Relaxed structures from a DFT study of Hf(MeCp)2Me(OMe) adsorbed on β-Si3N4(0001) with 6.0 NH2 and 6.0 NH per nm²

They can include metastable forms and reference structures, such as a clean host or a free molecule. Learned potentials proposed many of the starting structures, and made any amorphous part.

A slab (C14H65HfN69OSi45), relaxed in r2SCAN+rVV10 with the first 60 atoms held:
195
Lattice="13.1581 0 0 -6.5791 11.3953 0 0 0 33" pbc="T T F"
H 10.907 0.976 5
H 6.859 1.361 5
H 1.971 1.461 5
H 4.328 4.775 5
H 0.28 5.159 5
H 8.55 5.26 5
H -2.251 8.573 5
H 6.859 8.957 5
H 1.971 9.058 5
H 4.546 1.866 5.36
H -0.657 2.727 5.36
H 9.268 3.005 5.359
H -2.033 5.664 5.36
H 5.922 6.525 5.36
H 2.689 6.803 5.359
H 4.546 9.463 5.36
H -0.657 10.323 5.36
H -3.89 10.602 5.359
N 8.772 0 6.197
Si 10.487 0.212 6.197
Si 7.731 1.379 6.197
Si 1.52 2.207 6.197
N -0.203 2.392 6.197
N 4.609 2.426 6.197
N 8.752 2.779 6.197
N 2.193 3.798 6.197
Si 3.908 4.011 6.197
Si 1.152 5.177 6.197
Si 8.099 6.006 6.197
N -1.97 6.225 6.197
N 6.376 6.191 6.197
N 2.173 6.577 6.197
N -4.386 7.597 6.197
Si -2.672 7.809 6.197
Si 7.731 8.975 6.197
Si 1.52 9.804 6.197
N -0.203 9.989 6.197
N 4.609 10.023 6.197
N -4.406 10.375 6.197
N 4.386 0 7.649
N 10.985 1.02 7.649
N 1.97 1.372 7.649
N 6.782 1.406 7.649
Si 5.059 1.591 7.649
Si -1.152 2.42 7.649
Si 9.251 3.586 7.649
N -2.193 3.799 7.649
N 4.406 4.818 7.649
N 0.203 5.205 7.649
N 8.549 5.171 7.649
Si -1.52 5.389 7.649
Si 5.427 6.218 7.649
Si 2.672 7.384 7.649
N 4.386 7.597 7.649
N -2.173 8.617 7.649
N 1.97 8.969 7.649
N 6.782 9.003 7.649
Si 5.059 9.188 7.649
Si -1.152 10.017 7.649
Si -3.908 11.183 7.649
N 8.772 0 9.135
Si 10.493 0.201 9.104
Si 7.738 1.391 9.102
Si 1.506 2.208 9.102
N -0.219 2.392 9.095
N 4.617 2.412 9.095
N 8.76 2.792 9.095
N 2.193 3.798 9.133
Si 3.914 3.999 9.103
Si 1.158 5.189 9.102
Si 8.085 6.006 9.102
N -1.962 6.212 9.094
N 6.36 6.189 9.095
N 2.181 6.589 9.094
N -4.387 7.596 9.131
Si -2.665 7.798 9.102
Si 7.738 8.987 9.102
Si 1.506 9.804 9.103
N -0.218 9.989 9.095
N 4.617 10.01 9.095
N -4.398 10.389 9.095
N 10.991 1.002 10.56
N 1.95 1.375 10.558
N 6.795 1.421 10.556
Si 5.074 1.585 10.555
Si -1.165 2.411 10.555
Si 9.245 3.601 10.557
N -2.194 3.8 10.648
N 4.414 4.798 10.559
N 0.214 5.218 10.556
N 8.529 5.172 10.555
Si -1.506 5.387 10.556
Si 5.417 6.206 10.558
Si 2.669 7.399 10.554
N 4.387 7.595 10.647
N -2.168 8.6 10.555
N 1.953 8.972 10.555
N 6.795 9.019 10.556
Si 5.075 9.183 10.556
Si -1.161 10.003 10.557
Si -3.912 11.198 10.557
N -2.192 11.394 10.651
N -0.161 2.429 11.939
N 4.544 2.447 11.936
N 8.763 2.712 11.938
N 6.423 6.22 11.94
N -2.019 6.252 11.938
N 2.179 6.516 11.932
N -0.152 10.014 11.938
N 4.562 10.043 11.939
N -4.406 10.325 11.941
Si 10.481 0.222 12.022
Si 7.726 1.354 12.017
Si 1.533 2.21 12.019
Si 3.893 4.026 12.021
Si 1.142 5.161 12.019
Si 8.119 6.012 12.016
Si -2.684 7.825 12.017
Si 7.722 8.963 12.021
Si 1.542 9.796 12.025
N 2.19 3.798 12.188
N -4.387 7.602 12.177
N 2.197 11.389 12.199
H 4.1 1.814 12.601
H 9.525 2.661 12.614
H -0.492 3.12 12.612
H -2.446 5.622 12.617
H 2.936 6.472 12.613
H 6.089 6.908 12.616
H 4.135 9.408 12.614
H -3.649 10.275 12.622
H -0.487 10.702 12.613
N 10.94 1.116 13.437
N 6.687 1.295 13.392
N 2.087 1.376 13.429
H 5.968 2.004 13.431
N 4.34 4.925 13.427
N 0.14 5.095 13.426
N 8.696 5.172 13.406
N -2.241 8.729 13.423
N 2.115 8.946 13.411
N 6.722 8.885 13.428
H 11.923 1.348 13.499
H 8.4 4.212 13.504
H 1.813 7.99 13.528
H -1.257 8.921 13.546
H 1.775 0.424 13.559
H 5.312 5.165 13.557
H -0.535 5.834 13.556
H 6.047 9.622 13.569
H 10.626 0.683 14.296
H 7.127 1.171 14.292
H 2.006 1.912 14.283
H 3.898 4.642 14.29
H 0.632 4.885 14.284
H 8.608 5.663 14.284
H -2.658 8.396 14.282
H 7.211 8.657 14.282
H 2.102 9.451 14.285
H 8.695 0.075 15.006
H -0.404 10.395 15.029
H 4.385 0.627 15.136
H 6.655 3.581 15.1
H 4.531 2.381 15.298
H 9.233 2.847 15.29
H 0.05 8.834 15.719
C 4.47 1.44 15.866
C 7.261 3.622 15.995
C -0.179 9.877 15.962
C 8.614 3.219 16.096
C 2.008 11.281 16.067
H 3.551 1.462 16.465
H -1.078 9.893 16.58
O 5.574 1.268 16.691
C 0.967 10.521 16.668
H 10.395 0.865 16.94
C 9.496 0.286 17.086
H 4.674 3.951 17.138
C 6.817 4.05 17.268
H 5.319 5.586 17.271
Hf 7.329 1.56 17.433
C 9.018 3.408 17.44
C 5.452 4.555 17.609
H 9.996 3.2 17.848
C 1.203 10.523 18.055
C 7.911 3.914 18.158
C 2.408 11.232 18.315
H 5.283 4.534 18.685
H 0.567 10.067 18.798
H 7.89 4.145 19.212
H 9.421 0.009 19.288
C 6.717 1.617 19.602
H 6.014 2.435 19.788
H 6.211 0.687 19.876
H 7.55 1.747 20.301

A slab (C14H65HfN69OSi45), relaxed in r2SCAN+rVV10 with the first 60 atoms held:
195
Lattice="13.1581 0 0 -6.5791 11.3953 0 0 0 33" pbc="T T F"
H 10.907 0.976 5
H 6.859 1.361 5
H 1.971 1.461 5
H 4.328 4.775 5
H 0.28 5.159 5
H 8.55 5.26 5
H -2.251 8.573 5
H 6.859 8.957 5
H 1.971 9.058 5
H 4.546 1.866 5.36
H -0.657 2.727 5.36
H 9.268 3.005 5.359
H -2.033 5.664 5.36
H 5.922 6.525 5.36
H 2.689 6.803 5.359
H 4.546 9.463 5.36
H -0.657 10.323 5.36
H -3.89 10.602 5.359
N 8.772 0 6.197
Si 10.487 0.212 6.197
Si 7.731 1.379 6.197
Si 1.52 2.207 6.197
N -0.203 2.392 6.197
N 4.609 2.426 6.197
N 8.752 2.779 6.197
N 2.193 3.798 6.197
Si 3.908 4.011 6.197
Si 1.152 5.177 6.197
Si 8.099 6.006 6.197
N -1.97 6.225 6.197
N 6.376 6.191 6.197
N 2.173 6.577 6.197
N -4.386 7.597 6.197
Si -2.672 7.809 6.197
Si 7.731 8.975 6.197
Si 1.52 9.804 6.197
N -0.203 9.989 6.197
N 4.609 10.023 6.197
N -4.406 10.375 6.197
N 4.386 0 7.649
N 10.985 1.02 7.649
N 1.97 1.372 7.649
N 6.782 1.406 7.649
Si 5.059 1.591 7.649
Si -1.152 2.42 7.649
Si 9.251 3.586 7.649
N -2.193 3.799 7.649
N 4.406 4.818 7.649
N 0.203 5.205 7.649
N 8.549 5.171 7.649
Si -1.52 5.389 7.649
Si 5.427 6.218 7.649
Si 2.672 7.384 7.649
N 4.386 7.597 7.649
N -2.173 8.617 7.649
N 1.97 8.969 7.649
N 6.782 9.003 7.649
Si 5.059 9.188 7.649
Si -1.152 10.017 7.649
Si -3.908 11.183 7.649
N 8.772 0 9.132
Si 10.493 0.201 9.102
Si 7.737 1.39 9.102
Si 1.505 2.207 9.103
N -0.22 2.392 9.095
N 4.616 2.412 9.095
N 8.76 2.791 9.094
N 2.193 3.798 9.133
Si 3.914 3.998 9.102
Si 1.16 5.189 9.102
Si 8.086 6.006 9.102
N -1.961 6.211 9.095
N 6.361 6.189 9.094
N 2.182 6.59 9.095
N -4.386 7.597 9.131
Si -2.664 7.797 9.102
Si 7.739 8.988 9.1
Si 1.505 9.805 9.102
N -0.22 9.989 9.096
N 4.617 10.01 9.095
N -4.399 10.39 9.095
N 10.992 1.002 10.557
N 1.946 1.377 10.56
N 6.794 1.42 10.556
Si 5.074 1.587 10.557
Si -1.161 2.408 10.558
Si 9.248 3.601 10.555
N -2.192 3.798 10.648
N 4.411 4.801 10.556
N 0.218 5.221 10.557
N 8.533 5.174 10.555
Si -1.502 5.385 10.556
Si 5.417 6.206 10.555
Si 2.669 7.401 10.556
N 4.388 7.596 10.648
N -2.168 8.597 10.557
N 1.952 8.973 10.557
N 6.794 9.016 10.553
Si 5.075 9.183 10.555
Si -1.165 10.004 10.557
Si -3.916 11.2 10.558
N 4.383 -0.001 10.652
N -0.157 2.427 11.942
N 4.56 2.453 11.938
N 8.754 2.725 11.936
N -2.016 6.248 11.938
N 6.424 6.215 11.935
N 2.179 6.527 11.939
N -0.159 10.017 11.939
N 4.561 10.047 11.938
N -4.402 10.309 11.938
Si 10.473 0.224 12.017
Si 7.723 1.364 12.018
Si 1.54 2.217 12.026
Si 3.9 4.028 12.021
Si 1.147 5.168 12.021
Si 8.118 6.001 12.02
Si -2.681 7.819 12.021
Si 7.721 8.948 12.014
Si 1.536 9.805 12.02
N 8.77 0 12.182
N 2.195 3.805 12.192
N 8.773 7.591 12.184
H 4.128 1.819 12.61
H 9.508 2.685 12.621
H -0.498 3.112 12.617
H -2.427 5.615 12.623
H 2.936 6.481 12.621
H 6.084 6.893 12.617
H 4.139 9.414 12.616
H -3.622 10.235 12.592
H -0.497 10.697 12.62
N 10.915 1.123 13.424
N 6.724 1.299 13.425
N 2.102 1.353 13.4
N 4.351 4.93 13.426
N 0.143 5.111 13.425
N 8.678 5.172 13.43
N -2.242 8.728 13.421
N 6.713 8.869 13.416
N 2.097 8.977 13.43
H 1.816 0.387 13.457
H 5.334 5.133 13.542
H 11.894 1.337 13.552
H 6.051 2.041 13.558
H 8.356 4.226 13.576
H -0.52 5.863 13.555
H 1.787 8.025 13.565
H -1.264 8.937 13.559
H 6.041 9.609 13.563
H 10.48 0.819 14.283
H 7.21 1.079 14.283
H 2.146 1.787 14.312
H 3.943 4.588 14.284
H 0.637 4.901 14.281
H 8.637 5.716 14.281
H -2.701 8.471 14.283
H 7.19 8.608 14.267
H 2.031 9.514 14.284
H -4.529 10.324 14.835
H 4.282 0.449 14.895
H 0.064 2.537 15.007
H -1.586 2.936 15.453
H 2.325 3.725 15.46
H -1.157 10.644 15.484
C -0.575 2.812 15.849
C -1.942 11.341 15.793
C -4.258 10.18 15.87
H 5.603 11.274 15.872
H -0.247 3.782 16.222
H 5.09 0.692 16.45
C 2.612 3.338 16.449
O 2.436 1.957 16.506
C -3.051 10.615 16.476
H 3.665 3.592 16.619
H 7.164 9.034 16.676
C 12.393 0.395 16.8
C -5.026 9.484 16.838
C -0.542 1.791 16.937
H 2.012 3.866 17.203
Hf 1.601 0.519 17.532
C -3.108 10.225 17.832
C -4.32 9.522 18.057
C 5.852 11.205 18.097
C -0.291 2.04 18.3
H 5.694 10.163 18.329
H -2.353 10.429 18.576
H -0.043 3.002 18.724
C -0.412 0.822 19.019
H -4.649 9.111 19
H 3.622 1.287 19.325
C 2.547 1.14 19.481
H 2.137 2.088 19.844
H -0.276 0.7 20.082
H 2.441 0.413 20.294

A slab (C14H65HfN69OSi45), relaxed in r2SCAN+rVV10 with the first 60 atoms held:
195
Lattice="13.1581 0 0 -6.5791 11.3953 0 0 0 33" pbc="T T F"
H 10.907 0.976 5
H 6.859 1.361 5
H 1.971 1.461 5
H 4.328 4.775 5
H 0.28 5.159 5
H 8.55 5.26 5
H -2.251 8.573 5
H 6.859 8.957 5
H 1.971 9.058 5
H 4.546 1.866 5.36
H -0.657 2.727 5.36
H 9.268 3.005 5.359
H -2.033 5.664 5.36
H 5.922 6.525 5.36
H 2.689 6.803 5.359
H 4.546 9.463 5.36
H -0.657 10.323 5.36
H -3.89 10.602 5.359
N 8.772 0 6.197
Si 10.487 0.212 6.197
Si 7.731 1.379 6.197
Si 1.52 2.207 6.197
N -0.203 2.392 6.197
N 4.609 2.426 6.197
N 8.752 2.779 6.197
N 2.193 3.798 6.197
Si 3.908 4.011 6.197
Si 1.152 5.177 6.197
Si 8.099 6.006 6.197
N -1.97 6.225 6.197
N 6.376 6.191 6.197
N 2.173 6.577 6.197
N -4.386 7.597 6.197
Si -2.672 7.809 6.197
Si 7.731 8.975 6.197
Si 1.52 9.804 6.197
N -0.203 9.989 6.197
N 4.609 10.023 6.197
N -4.406 10.375 6.197
N 4.386 0 7.649
N 10.985 1.02 7.649
N 1.97 1.372 7.649
N 6.782 1.406 7.649
Si 5.059 1.591 7.649
Si -1.152 2.42 7.649
Si 9.251 3.586 7.649
N -2.193 3.799 7.649
N 4.406 4.818 7.649
N 0.203 5.205 7.649
N 8.549 5.171 7.649
Si -1.52 5.389 7.649
Si 5.427 6.218 7.649
Si 2.672 7.384 7.649
N 4.386 7.597 7.649
N -2.173 8.617 7.649
N 1.97 8.969 7.649
N 6.782 9.003 7.649
Si 5.059 9.188 7.649
Si -1.152 10.017 7.649
Si -3.908 11.183 7.649
N 8.772 0 9.131
Si 10.493 0.201 9.102
Si 7.738 1.391 9.102
Si 1.506 2.208 9.102
N -0.219 2.393 9.095
N 4.617 2.413 9.094
N 8.76 2.792 9.095
N 2.194 3.799 9.132
Si 3.915 3.999 9.103
Si 1.159 5.189 9.103
Si 8.085 6.007 9.101
N -1.961 6.212 9.095
N 6.36 6.19 9.095
N 2.182 6.59 9.095
N -4.387 7.597 9.131
Si -2.665 7.797 9.102
Si 7.738 8.987 9.102
Si 1.506 9.805 9.101
N -0.219 9.989 9.094
N 4.617 10.01 9.095
N -4.4 10.389 9.095
N 4.385 -0.001 10.646
N 10.991 1.003 10.556
N 1.95 1.376 10.556
N 6.793 1.421 10.555
Si 5.073 1.586 10.555
Si -1.163 2.409 10.557
Si 9.246 3.602 10.557
N 4.415 4.798 10.56
N 0.217 5.218 10.557
N 8.532 5.176 10.555
Si -1.503 5.387 10.558
Si 5.418 6.206 10.557
Si 2.666 7.4 10.557
N -2.169 8.601 10.556
N 1.952 8.973 10.555
N 6.795 9.018 10.558
Si 5.074 9.184 10.557
Si -1.164 10.006 10.555
Si -3.913 11.2 10.556
N -2.193 3.8 10.651
N 4.386 7.596 10.652
N -0.16 2.417 11.94
N 4.555 2.444 11.939
N 8.752 2.724 11.94
N 6.43 6.23 11.938
N -2.012 6.255 11.938
N 2.177 6.519 11.94
N -0.159 10.018 11.935
N 4.564 10.049 11.941
N -4.405 10.327 11.941
Si 10.477 0.227 12.019
Si 7.722 1.361 12.017
Si 1.534 2.207 12.02
Si 3.896 4.021 12.022
Si 1.144 5.158 12.022
Si 8.127 6.014 12.016
Si -2.676 7.828 12.021
Si 7.726 8.963 12.018
Si 1.535 9.809 12.016
N 8.773 0.002 12.178
N 2.192 3.796 12.184
N -4.382 7.604 12.181
H 4.122 1.809 12.61
H 9.512 2.673 12.617
H -0.499 3.097 12.621
H -2.425 5.624 12.625
H 2.943 6.467 12.611
H 6.097 6.929 12.602
H 4.132 9.417 12.615
H -3.647 10.28 12.621
H -0.498 10.692 12.621
N 10.912 1.128 13.43
N 6.714 1.282 13.418
N 2.098 1.38 13.43
N 4.361 4.92 13.419
N 0.144 5.083 13.429
N 8.7 5.178 13.413
N -2.241 8.729 13.431
N 6.725 8.895 13.435
N 2.099 8.978 13.417
H 6.026 2.015 13.526
H 8.397 4.222 13.527
H 5.344 5.15 13.47
H 6.069 9.656 13.549
H 1.785 0.431 13.577
H 11.89 1.337 13.569
H -0.513 5.833 13.587
H 1.784 8.028 13.552
H -1.262 8.929 13.574
H 10.474 0.808 14.282
H 7.203 1.101 14.284
H 2.059 1.925 14.279
H 4.022 4.574 14.309
H 0.623 4.823 14.28
H 8.622 5.696 14.278
H -2.679 8.405 14.283
H 7.252 8.735 14.284
H 2.034 9.5 14.28
H 2.46 6.263 14.904
H 6.418 6.472 14.978
H 6.485 3.68 15.087
H 4.258 2.382 15.436
H 4.11 8.292 15.391
H 8.099 3.643 15.793
C 2.589 6.746 15.862
C 7.036 3.762 16.025
C 6.517 6.314 16.043
C 3.482 7.81 16.127
C 3.905 2.731 16.415
O 3.927 4.122 16.492
H 2.882 2.358 16.556
H 6.746 2.931 16.667
H 1.237 4.392 16.673
C 6.789 5.075 16.689
H -0.039 5.6 16.856
H 6.246 8.371 16.858
C 6.44 7.325 17.037
C 1.951 6.374 17.067
H 4.534 2.273 17.188
C 0.941 5.286 17.227
Hf 4.427 5.822 17.299
C 3.393 8.111 17.508
H 3.955 8.867 18.036
C 6.806 5.325 18.075
C 2.46 7.22 18.085
H 0.824 5.006 18.275
C 6.589 6.712 18.293
H 6.954 4.582 18.844
H 2.182 7.182 19.127
H 6.541 7.201 19.254
C 4.063 5.095 19.401
H 3.018 4.797 19.531
H 4.678 4.211 19.601
H 4.29 5.823 20.187

A slab (C14H65HfN69OSi45), relaxed in r2SCAN+rVV10 with the first 60 atoms held:
195
Lattice="13.1581 0 0 -6.5791 11.3953 0 0 0 33" pbc="T T F"
H 10.907 0.976 5
H 6.859 1.361 5
H 1.971 1.461 5
H 4.328 4.775 5
H 0.28 5.159 5
H 8.55 5.26 5
H -2.251 8.573 5
H 6.859 8.957 5
H 1.971 9.058 5
H 4.546 1.866 5.36
H -0.657 2.727 5.36
H 9.268 3.005 5.359
H -2.033 5.664 5.36
H 5.922 6.525 5.36
H 2.689 6.803 5.359
H 4.546 9.463 5.36
H -0.657 10.323 5.36
H -3.89 10.602 5.359
N 8.772 0 6.197
Si 10.487 0.212 6.197
Si 7.731 1.379 6.197
Si 1.52 2.207 6.197
N -0.203 2.392 6.197
N 4.609 2.426 6.197
N 8.752 2.779 6.197
N 2.193 3.798 6.197
Si 3.908 4.011 6.197
Si 1.152 5.177 6.197
Si 8.099 6.006 6.197
N -1.97 6.225 6.197
N 6.376 6.191 6.197
N 2.173 6.577 6.197
N -4.386 7.597 6.197
Si -2.672 7.809 6.197
Si 7.731 8.975 6.197
Si 1.52 9.804 6.197
N -0.203 9.989 6.197
N 4.609 10.023 6.197
N -4.406 10.375 6.197
N 4.386 0 7.649
N 10.985 1.02 7.649
N 1.97 1.372 7.649
N 6.782 1.406 7.649
Si 5.059 1.591 7.649
Si -1.152 2.42 7.649
Si 9.251 3.586 7.649
N -2.193 3.799 7.649
N 4.406 4.818 7.649
N 0.203 5.205 7.649
N 8.549 5.171 7.649
Si -1.52 5.389 7.649
Si 5.427 6.218 7.649
Si 2.672 7.384 7.649
N 4.386 7.597 7.649
N -2.173 8.617 7.649
N 1.97 8.969 7.649
N 6.782 9.003 7.649
Si 5.059 9.188 7.649
Si -1.152 10.017 7.649
Si -3.908 11.183 7.649
N 8.772 0.001 9.13
Si 10.493 0.2 9.103
Si 7.738 1.391 9.102
Si 1.505 2.207 9.102
N -0.219 2.392 9.095
N 4.616 2.412 9.095
N 8.76 2.792 9.094
N 2.193 3.797 9.133
Si 3.914 3.998 9.102
Si 1.159 5.188 9.102
Si 8.085 6.006 9.102
N -1.962 6.212 9.095
N 6.36 6.189 9.096
N 2.182 6.589 9.094
N -4.386 7.597 9.132
Si -2.665 7.798 9.102
Si 7.738 8.987 9.102
Si 1.506 9.805 9.102
N -0.219 9.989 9.095
N 4.618 10.01 9.095
N -4.398 10.389 9.095
N 10.991 1.002 10.557
N 1.948 1.374 10.558
N 6.796 1.423 10.555
Si 5.076 1.587 10.557
Si -1.167 2.41 10.555
Si 9.245 3.601 10.557
N -2.195 3.8 10.648
N 4.411 4.8 10.557
N 0.214 5.217 10.556
N 8.53 5.174 10.557
Si -1.506 5.386 10.556
Si 5.416 6.206 10.558
Si 2.667 7.399 10.555
N 4.387 7.596 10.65
N -2.168 8.6 10.558
N 1.953 8.972 10.552
N 6.796 9.016 10.558
Si 5.075 9.183 10.557
Si -1.16 10.004 10.558
Si -3.911 11.197 10.557
N 4.387 -0.001 10.652
N -0.165 2.425 11.938
N 4.547 2.451 11.936
N 8.757 2.72 11.938
N 6.423 6.218 11.941
N -2.016 6.252 11.939
N 2.173 6.519 11.933
N -0.154 10.01 11.94
N 4.566 10.047 11.941
N -4.403 10.321 11.94
Si 10.478 0.225 12.021
Si 7.727 1.356 12.019
Si 1.528 2.209 12.017
Si 3.889 4.027 12.018
Si 1.14 5.162 12.019
Si 8.119 6.008 12.02
Si -2.68 7.825 12.02
Si 7.724 8.959 12.021
Si 1.543 9.799 12.021
N 2.186 3.796 12.187
N -4.384 7.598 12.187
N 2.196 11.39 12.179
H 4.119 1.817 12.61
H 9.516 2.671 12.617
H -0.501 3.108 12.617
H -2.437 5.618 12.619
H 2.925 6.481 12.62
H 6.087 6.903 12.619
H 4.135 9.414 12.614
H -3.646 10.274 12.622
H -0.483 10.702 12.613
N 10.918 1.123 13.435
N 6.705 1.29 13.396
N 2.072 1.368 13.43
N 4.33 4.933 13.422
N 0.14 5.094 13.428
N 8.687 5.168 13.42
N -2.235 8.727 13.432
N 6.724 8.888 13.43
N 2.119 8.967 13.415
H 1.749 0.416 13.538
H 11.899 1.337 13.546
H 5.999 2.003 13.495
H 8.372 4.216 13.541
H 5.307 5.153 13.546
H -0.528 5.84 13.561
H 1.809 8.02 13.57
H -1.251 8.926 13.55
H 6.045 9.624 13.559
H 10.529 0.738 14.288
H 7.09 1.016 14.288
H 1.946 1.896 14.284
H 3.909 4.612 14.283
H 0.638 4.886 14.283
H 8.632 5.689 14.284
H -2.645 8.376 14.287
H 7.22 8.682 14.285
H 2.128 9.511 14.268
H 4.523 0.376 14.933
H 6.393 3.689 15.137
H 8.727 0.131 15.31
H 4.264 2.09 15.268
H 8.92 2.669 15.393
C 4.537 1.131 15.726
H 6.719 5.208 15.972
H 1.341 10.137 16.045
C 6.481 4.15 16.121
O 5.798 1.209 16.31
C 1.912 11.046 16.266
C 8.669 2.801 16.437
H -0.971 9.666 16.387
H 3.77 0.872 16.468
H 5.507 4.096 16.61
H 2.86 10.73 16.713
C 7.534 3.474 16.933
C -1.374 9.548 17.398
H -2.428 9.823 17.363
H 10.349 1.76 17.473
C 9.427 2.317 17.539
Hf 7.242 1.019 17.563
H -1.308 8.489 17.655
C 7.563 3.36 18.348
C -0.638 10.386 18.394
H 1.371 9.436 18.463
C 8.755 2.68 18.719
C 0.706 10.213 18.808
H 4.449 0.537 18.958
H 6.829 3.776 19.023
C 5.441 0.125 19.076
H 9.07 2.457 19.727
C 1.03 11.227 19.737
C 6.465 0.65 19.9
H 1.981 11.353 20.233
H 6.383 1.51 20.546

The free adsorbate (C14H20HfO), relaxed in r2SCAN+rVV10:
36
C14H20HfO
Hf 0.31 -0.045 0.247
C 1.65 -1.702 -1.06
C 0.553 -2.454 -0.569
C -0.53 -3.077 -1.383
C 0.668 -2.486 0.835
C 1.857 -1.806 1.211
C 2.474 -1.338 0.039
H 1.85 -1.498 -2.102
H -1.481 -3.056 -0.85
H -0.291 -4.12 -1.607
H -0.664 -2.555 -2.331
H -0.041 -2.941 1.511
H 2.21 -1.663 2.221
H 3.394 -0.778 -0.019
C 0.197 1.945 -1.296
C -0.247 2.432 -0.043
C -1.621 2.919 0.293
C 0.851 2.352 0.846
C 1.963 1.828 0.15
C 1.556 1.57 -1.181
H -0.41 1.858 -2.185
H -1.572 3.804 0.929
H -2.203 2.164 0.828
H -2.172 3.183 -0.609
H 0.835 2.642 1.885
H 2.947 1.663 0.56
H 2.175 1.174 -1.971
C -0.205 0.114 2.438
H -0.935 0.913 2.611
H -0.657 -0.82 2.786
H 0.65 0.319 3.091
C -2.656 -0.098 -1.078
O -1.487 -0.372 -0.381
H -3.503 -0.021 -0.387
H -2.878 -0.897 -1.796
H -2.587 0.847 -1.632
